Relaxed structures from a DFT study of gaseous Sc(vinyl)Cl2; name: dichloro(vinyl)scandium

They can include metastable forms and fragments. An ion may have rearranged or come apart. Learned potentials proposed many of the starting structures.

The neutral form of Sc(vinyl)Cl2 (2 C, 2 Cl, 3 H and 1 Sc atoms, singlet), relaxed in ωB97X-D3(BJ):
8
pbc="F F F"
Sc 1.174 0.346 0.262
C -1.022 -0.348 -0.503
C -0.813 -0.076 0.784
H -1.942 -0.665 -0.987
H -0.212 -0.273 -1.271
H -1.634 -0.168 1.487
Cl 2.722 -1.34 0.433
Cl 1.726 2.524 -0.206

The cation of Sc(vinyl)Cl2 (2 C, 2 Cl, 3 H and 1 Sc atoms, charge +1, doublet), relaxed in ωB97X-D3(BJ):
8
pbc="F F F"
Sc 1.415 0.394 0.66
C -1.228 0.102 -0.52
C -0.871 -0.277 0.687
H -1.547 -0.644 -1.258
H -1.198 1.136 -0.865
H -1.037 -1.144 1.324
Cl 2.633 -1.432 0.916
Cl 1.832 1.865 -0.944

The anion of Sc(vinyl)Cl2 (2 C, 2 Cl, 3 H and 1 Sc atoms, charge -1, doublet), relaxed in ωB97X-D3(BJ):
8
pbc="F F F"
Sc 1.405 0.67 0.234
C -1.211 -0.844 -0.321
C -0.827 0.341 0.178
H -2.255 -1.161 -0.418
H -0.485 -1.581 -0.671
H -1.662 0.98 0.489
Cl 2.762 -1.162 -0.563
Cl 2.273 2.757 1.072

The neutral form of Sc(vinyl)Cl (2 C, 1 Cl, 3 H and 1 Sc atoms, doublet), relaxed in ωB97X-D3(BJ):
7
pbc="F F F"
Sc 0.5 -0.858 1.051
C -0.679 0.132 -0.876
C 0.224 0.847 -0.198
H -1.267 0.434 -1.74
H -0.937 -0.92 -0.605
H 0.415 1.864 -0.528
Cl 1.745 -1.499 2.896

The cation of Sc(vinyl)Cl (2 C, 1 Cl, 3 H and 1 Sc atoms, charge +1, singlet), relaxed in ωB97X-D3(BJ):
7
pbc="F F F"
Sc 0.98 -1.14 0.33
C -0.614 0.266 -0.707
C 0.46 0.77 -0.103
H -1.429 0.795 -1.193
H -0.82 -0.836 -0.761
H 0.641 1.836 -0.023
Cl 0.782 -1.691 2.459

The anion of Sc(vinyl)Cl (2 C, 1 Cl, 3 H and 1 Sc atoms, charge -1, singlet), relaxed in ωB97X-D3(BJ):
7
pbc="F F F"
Sc 0.452 -1.284 0.8
C -0.561 0.34 -0.989
C 0.085 0.765 0.102
H -1.008 0.957 -1.773
H -0.7 -0.74 -1.195
H 0.179 1.844 0.231
Cl 1.554 -1.883 2.823
